Relaxed structures: Pmc21 AlGaN2(100) [wurtzite (11-20)] on I4/mmm KAgO(101)

2 cells of AlGaN2(100) on 1 of KAgO(101), with [01-1] along [1-1-1]; the film is strained by +2.7% and −4.0% in the plane and +0.4% along its normal. The learned potential PET-MAD placed the film on the substrate, for up to three pairs of terminations. DFT then relaxed up to 6 Å on each side of the interface, with the rest of the substrate held and the rest of the film rigid, and the same atoms of each slab alone.

The interface (16 Ag, 24 Al, 24 Ga, 16 K, 48 N and 16 O atoms), relaxed in r2SCAN+rVV10:
144
Lattice="7.4203 0 0 0.9846 7.3546 0 0 0 50.4" pbc="T T F"
K 4.741 2.208 6.507
O 5.081 4.41 7.471
Ag 5.001 6.348 8.043
K 1.494 1.378 8.106
Ag 6.958 4.114 8.173
O 4.003 0.964 8.675
O 1.416 3.82 8.906
Ag 5.897 0.684 9.459
Ag 1.417 5.769 9.536
K 3.861 3.48 9.661
O 0.369 0.362 10.201
K 2.867 0.197 11.156
K 0.546 2.823 11.216
O 3.017 2.64 12.14
K 7.969 6.973 12.691
Ag 4.923 2.365 12.834
Ag 2.998 4.565 12.834
O 6.829 2.129 13.541
O 3.017 6.486 13.541
Ag 6.848 4.05 14.249
Ag 4.923 6.25 14.249
K 1.877 1.642 14.391
O 6.829 5.976 14.942
K 6 1.09 15.906
K 1.877 5.802 15.906
O 1.048 0.917 16.87
K 6 5.25 17.422
Ag 2.954 0.642 17.564
Ag 1.029 2.842 17.564
O 4.86 0.406 18.272
O 1.048 4.763 18.272
Ag 4.879 2.327 18.979
Ag 2.954 4.527 18.979
K 8.312 7.274 19.121
O 4.847 4.24 19.704
K 7.348 4.064 20.606
K 5.047 6.717 20.605
O 7.525 6.525 21.581
Ag 6.457 1.108 22.244
K 4.01 3.449 22.207
Ag 2.044 6.369 22.213
O 6.465 3.045 22.874
O 3.956 6.143 22.919
K 6.381 5.497 23.732
Ag 0.83 2.68 23.8
Ag 2.926 0.623 23.905
O 2.689 2.508 24.837
K 2.955 4.97 24.969
Al 1.978 2.479 26.483
N 4.068 0.186 26.638
N 1.036 0.884 26.626
N 0.836 3.941 26.58
N 5.302 4.536 26.577
Al 6.591 3.302 26.801
Al 6.074 6.123 26.945
Al 3.342 7.118 26.971
Ga 4.401 1.337 28.143
N 3.066 2.727 28.114
Ga 4.171 4.318 28.142
Ga 7.384 0.686 28.166
N 6.146 2.166 28.202
Ga 1.183 4.953 28.156
N 2.938 5.817 28.212
N 7.317 6.402 28.257
Al 2.069 2.51 29.731
N 4.024 0.233 29.762
N 1.087 0.888 29.771
Al 6.497 3.149 29.792
N 0.812 3.896 29.767
N 5.284 4.576 29.761
Al 6.268 6.2 29.82
Al 3.276 6.812 29.814
Ga 7.402 0.685 31.346
Ga 4.378 1.299 31.343
N 6.138 2.151 31.347
N 3.085 2.734 31.329
Ga 4.179 4.349 31.344
Ga 1.168 4.961 31.342
N 2.922 5.819 31.359
N 7.304 6.412 31.364
N 4.02 0.222 32.92
N 1.094 0.895 32.921
Al 2.068 2.519 32.922
Al 6.492 3.133 32.921
N 0.802 3.899 32.92
N 5.297 4.572 32.921
Al 6.27 6.196 32.922
Al 3.274 6.81 32.921
Ga 7.402 0.671 34.497
Ga 4.385 1.288 34.497
N 6.147 2.143 34.497
N 3.089 2.727 34.498
Ga 4.184 4.348 34.497
Ga 1.167 4.965 34.497
N 2.929 5.82 34.497
N 7.291 6.404 34.498
N 4.02 0.222 36.073
N 1.094 0.895 36.074
Al 2.068 2.519 36.074
Al 6.492 3.133 36.073
N 0.802 3.899 36.073
N 5.297 4.572 36.074
Al 6.27 6.196 36.074
Al 3.274 6.81 36.073
Ga 7.402 0.671 37.65
Ga 4.385 1.288 37.649
N 6.147 2.143 37.65
Ga 4.184 4.348 37.65
Ga 1.167 4.965 37.649
N 2.929 5.82 37.65
N 3.089 2.727 37.65
N 7.291 6.404 37.65
N 4.022 0.213 39.221
N 1.091 0.891 39.222
Al 2.067 2.513 39.222
Al 6.492 3.134 39.22
N 0.804 3.89 39.221
N 5.293 4.568 39.222
Al 6.269 6.19 39.222
Al 3.275 6.811 39.22
Ga 7.394 0.671 40.775
Ga 4.39 1.291 40.774
N 6.147 2.155 40.8
N 3.084 2.723 40.801
Ga 4.176 4.348 40.775
Ga 1.172 4.968 40.774
N 2.929 5.832 40.8
N 7.286 6.4 40.801
N 4.029 0.209 42.377
N 1.092 0.886 42.377
Al 2.057 2.5 42.406
Al 6.505 3.146 42.404
N 0.811 3.887 42.377
N 5.294 4.563 42.377
Al 6.259 6.177 42.406
Al 3.287 6.824 42.404
Ga 7.199 0.639 43.739
Ga 4.45 1.481 43.736
Ga 3.981 4.317 43.739
Ga 1.232 5.158 43.736
N 6.169 2.137 43.924
N 3.1 2.699 43.926
N 2.951 5.814 43.924
N 7.302 6.377 43.926

The strained slab of Pmc21 AlGaN2(100) [wurtzite (11-20)] alone (24 Al, 24 Ga and 48 N atoms), relaxed in r2SCAN+rVV10:
96
Lattice="7.4203 0 0 0.9846 7.3546 0 0 0 30.72" pbc="T T F"
N 4.061 0.214 6.697
N 1.094 0.864 6.698
N 0.843 3.891 6.697
N 5.296 4.542 6.698
Al 1.886 2.466 6.912
Al 6.571 3.319 6.912
Al 6.088 6.143 6.912
Al 3.353 6.996 6.912
Ga 7.398 0.664 8.235
Ga 4.407 1.294 8.234
Ga 4.18 4.342 8.235
Ga 1.189 4.971 8.234
N 6.154 2.144 8.288
N 3.106 2.723 8.289
N 2.936 5.821 8.289
N 7.308 6.4 8.289
N 4.034 0.222 9.854
N 1.09 0.892 9.855
Al 2.072 2.512 9.879
Al 6.5 3.14 9.878
N 0.816 3.9 9.854
N 5.292 4.569 9.855
Al 6.275 6.19 9.879
Al 3.283 6.817 9.878
Ga 7.407 0.678 11.431
Ga 4.39 1.289 11.43
N 6.146 2.146 11.438
N 3.102 2.733 11.439
Ga 4.189 4.356 11.431
Ga 1.172 4.967 11.43
N 2.928 5.823 11.438
N 7.305 6.41 11.439
N 4.026 0.22 13.008
N 1.101 0.893 13.008
Al 2.074 2.517 13.009
Al 6.498 3.131 13.008
N 0.808 3.897 13.008
N 5.303 4.571 13.008
Al 6.277 6.194 13.009
Al 3.28 6.808 13.008
Ga 7.409 0.669 14.585
Ga 4.392 1.286 14.584
N 6.153 2.141 14.584
N 3.095 2.725 14.585
Ga 4.191 4.347 14.585
Ga 1.174 4.963 14.584
N 2.935 5.818 14.584
N 7.298 6.402 14.585
N 4.026 0.22 16.16
N 1.101 0.893 16.161
Al 2.074 2.517 16.162
Al 6.498 3.131 16.161
N 0.808 3.897 16.16
N 5.303 4.571 16.161
Al 6.277 6.194 16.162
Al 3.28 6.808 16.161
Ga 7.409 0.669 17.737
Ga 4.392 1.286 17.737
N 6.153 2.141 17.737
N 3.095 2.725 17.738
Ga 4.191 4.347 17.737
Ga 1.174 4.963 17.737
N 2.935 5.818 17.737
N 7.298 6.402 17.738
N 4.028 0.211 19.309
N 1.098 0.889 19.31
Al 2.073 2.511 19.309
Al 6.499 3.132 19.308
N 0.81 3.889 19.309
N 5.3 4.566 19.31
Al 6.276 6.188 19.309
Al 3.281 6.809 19.308
Ga 7.4 0.669 20.862
Ga 4.396 1.289 20.862
N 6.153 2.153 20.887
N 3.09 2.721 20.888
Ga 4.183 4.346 20.862
Ga 1.179 4.966 20.862
N 2.935 5.83 20.887
N 7.293 6.399 20.888
N 4.036 0.207 22.464
N 1.098 0.884 22.464
Al 2.063 2.498 22.494
Al 6.511 3.144 22.491
N 0.818 3.885 22.464
N 5.301 4.561 22.464
Al 6.266 6.175 22.494
Al 3.293 6.822 22.491
Ga 7.205 0.637 23.826
Ga 4.456 1.479 23.823
Ga 3.987 4.315 23.826
Ga 1.238 5.156 23.823
N 6.176 2.135 24.012
N 3.106 2.697 24.014
N 2.958 5.812 24.012
N 7.309 6.375 24.014

The interface (16 Ag, 24 Al, 24 Ga, 16 K, 48 N and 16 O atoms), relaxed in r2SCAN+rVV10:
144
Lattice="7.4203 0 0 0.9846 7.3546 0 0 0 51.2" pbc="T T F"
K 4.741 2.208 6.867
O 5.081 4.41 7.832
Ag 5.001 6.348 8.404
K 1.494 1.378 8.467
Ag 6.958 4.114 8.534
O 4.003 0.964 9.036
O 1.416 3.82 9.267
Ag 5.897 0.684 9.819
Ag 1.417 5.769 9.897
K 3.861 3.48 10.022
O 0.369 0.362 10.562
K 2.867 0.197 11.517
K 0.546 2.823 11.577
O 3.017 2.64 12.501
K 7.969 6.973 13.052
Ag 4.923 2.365 13.194
Ag 2.998 4.565 13.194
O 6.829 2.129 13.902
O 3.017 6.486 13.902
Ag 6.848 4.05 14.609
Ag 4.923 6.25 14.609
K 1.877 1.642 14.752
O 6.829 5.976 15.303
K 6 1.09 16.267
K 1.877 5.802 16.267
O 1.048 0.917 17.231
K 6 5.25 17.782
Ag 2.954 0.642 17.925
Ag 1.029 2.842 17.925
O 4.86 0.406 18.632
O 1.048 4.763 18.632
Ag 4.879 2.327 19.34
Ag 2.954 4.527 19.34
K 8.312 7.274 19.482
O 4.848 4.24 20.062
K 7.346 4.061 20.97
K 5.05 6.712 20.969
O 7.52 6.518 21.953
Ag 6.456 1.103 22.615
K 4.015 3.444 22.569
Ag 2.04 6.352 22.576
O 6.468 3.042 23.24
O 3.956 6.121 23.28
Ag 0.839 2.681 24.147
K 6.383 5.491 24.127
Ag 2.92 0.605 24.238
O 2.714 2.501 25.127
K 2.951 4.965 25.336
Ga 2.048 2.498 26.895
N 0.894 4.02 27.025
N 5.269 4.551 27.013
N 4.151 0.284 27.074
N 1.026 0.896 27.076
Ga 6.625 3.296 27.205
Ga 6.164 6.152 27.33
Ga 3.385 7.099 27.33
N 3.226 2.743 28.52
Al 7.433 0.693 28.587
Al 4.455 1.35 28.565
N 6.182 2.074 28.603
Al 4.223 4.331 28.56
Al 1.249 4.97 28.574
N 2.981 5.727 28.596
N 7.481 6.414 28.65
Ga 2.136 2.523 30.13
N 4.098 0.34 30.173
N 1.043 0.899 30.185
Ga 6.552 3.152 30.197
N 0.887 4.001 30.178
N 5.244 4.58 30.171
Ga 6.33 6.213 30.219
Ga 3.326 6.82 30.205
Al 4.439 1.318 31.749
N 3.239 2.746 31.733
Al 4.224 4.358 31.747
Al 1.235 4.979 31.749
Al 7.445 0.692 31.753
N 6.177 2.067 31.752
N 2.965 5.74 31.756
N 7.459 6.42 31.763
N 4.099 0.323 33.324
N 1.042 0.907 33.325
Ga 2.137 2.528 33.325
Ga 6.54 3.145 33.324
N 0.881 4 33.324
N 5.244 4.584 33.325
Ga 6.34 6.206 33.325
Ga 3.322 6.822 33.324
Al 7.441 0.698 34.901
Al 4.444 1.313 34.901
N 6.175 2.079 34.9
N 3.25 2.752 34.901
Al 4.223 4.376 34.901
Al 1.226 4.99 34.901
N 2.957 5.756 34.9
N 7.452 6.43 34.901
N 4.099 0.323 36.477
N 1.042 0.907 36.477
Ga 2.137 2.528 36.477
Ga 6.54 3.145 36.477
N 0.881 4 36.477
N 5.244 4.584 36.477
Ga 6.34 6.206 36.477
Ga 3.322 6.822 36.477
Al 7.441 0.698 38.054
Al 4.444 1.313 38.053
N 6.175 2.079 38.053
N 3.25 2.752 38.053
Al 4.223 4.376 38.054
Al 1.226 4.99 38.053
N 2.957 5.756 38.053
N 7.452 6.43 38.053
N 4.095 0.326 39.623
N 1.049 0.911 39.623
Ga 2.136 2.532 39.626
Ga 6.544 3.147 39.626
N 0.877 4.003 39.623
N 5.252 4.589 39.623
Ga 6.339 6.21 39.626
Ga 3.326 6.825 39.626
Al 7.439 0.695 41.179
Al 4.447 1.322 41.178
N 6.182 2.084 41.205
N 3.237 2.75 41.205
Al 4.221 4.372 41.179
Al 1.23 4.999 41.178
N 2.964 5.761 41.205
N 7.44 6.428 41.205
N 4.102 0.322 42.77
N 1.056 0.904 42.77
Ga 2.129 2.522 42.823
Ga 6.557 3.151 42.823
N 0.884 3.999 42.77
N 5.258 4.581 42.77
Ga 6.332 6.199 42.823
Ga 3.339 6.829 42.823
Al 7.253 0.647 44.136
Al 4.521 1.501 44.135
Al 4.035 4.324 44.136
Al 1.303 5.178 44.135
N 6.212 2.069 44.356
N 3.248 2.723 44.356
N 2.994 5.746 44.356
N 7.451 6.4 44.356

The strained slab of Pmc21 AlGaN2(100) [wurtzite (11-20)] alone (24 Al, 24 Ga and 48 N atoms), relaxed in r2SCAN+rVV10:
96
Lattice="7.4203 0 0 0.9846 7.3546 0 0 0 30.72" pbc="T T F"
N 4.122 0.298 6.708
N 1.069 0.874 6.708
N 0.904 3.976 6.708
N 5.272 4.551 6.708
Ga 1.958 2.49 6.876
Ga 6.605 3.309 6.876
Ga 6.161 6.167 6.876
Ga 3.387 6.986 6.876
Al 7.444 0.669 8.223
Al 4.464 1.307 8.223
Al 4.226 4.346 8.223
Al 1.246 4.984 8.223
N 6.191 2.047 8.256
N 3.264 2.732 8.256
N 2.973 5.725 8.256
N 7.466 6.409 8.256
N 4.106 0.323 9.836
N 1.047 0.893 9.836
Ga 2.135 2.52 9.848
Ga 6.551 3.138 9.848
N 0.888 4 9.836
N 5.249 4.57 9.836
Ga 6.338 6.197 9.848
Ga 3.333 6.815 9.848
Al 7.449 0.68 11.406
Al 4.454 1.302 11.407
N 6.186 2.058 11.411
N 3.256 2.737 11.41
Al 4.232 4.357 11.406
Al 1.236 4.979 11.407
N 2.969 5.735 11.411
N 7.458 6.414 11.41
N 4.106 0.313 12.982
N 1.049 0.897 12.983
Ga 2.144 2.519 12.982
Ga 6.547 3.136 12.982
N 0.888 3.991 12.982
N 5.251 4.575 12.983
Ga 6.347 6.196 12.982
Ga 3.329 6.813 12.982
Al 7.448 0.689 14.559
Al 4.451 1.303 14.558
N 6.182 2.069 14.558
N 3.257 2.743 14.559
Al 4.23 4.366 14.559
Al 1.233 4.981 14.558
N 2.964 5.747 14.558
N 7.459 6.42 14.559
N 4.106 0.313 16.135
N 1.049 0.897 16.135
Ga 2.144 2.519 16.135
Ga 6.547 3.136 16.134
N 0.888 3.991 16.135
N 5.251 4.575 16.135
Ga 6.347 6.196 16.135
Ga 3.329 6.813 16.134
Al 7.448 0.689 17.712
Al 4.451 1.303 17.711
N 6.182 2.069 17.71
N 3.257 2.743 17.711
Al 4.23 4.366 17.712
Al 1.233 4.981 17.711
N 2.964 5.747 17.71
N 7.459 6.42 17.711
N 4.102 0.317 19.281
N 1.056 0.902 19.281
Ga 2.143 2.523 19.284
Ga 6.551 3.138 19.284
N 0.884 3.994 19.281
N 5.259 4.58 19.281
Ga 6.346 6.2 19.284
Ga 3.333 6.815 19.284
Al 7.446 0.686 20.837
Al 4.454 1.313 20.836
Al 4.228 4.363 20.837
Al 1.236 4.99 20.836
N 6.189 2.074 20.863
N 3.244 2.741 20.863
N 2.971 5.752 20.863
N 7.447 6.419 20.863
N 4.109 0.312 22.428
N 1.063 0.895 22.428
N 0.891 3.99 22.428
N 5.265 4.572 22.428
Ga 2.136 2.513 22.481
Ga 6.564 3.142 22.481
Ga 6.339 6.19 22.481
Ga 3.346 6.819 22.481
Al 7.26 0.637 23.794
Al 4.528 1.492 23.792
Al 4.042 4.315 23.794
Al 1.31 5.169 23.792
N 6.218 2.059 24.013
N 3.255 2.713 24.014
N 3.001 5.737 24.013
N 7.458 6.391 24.014
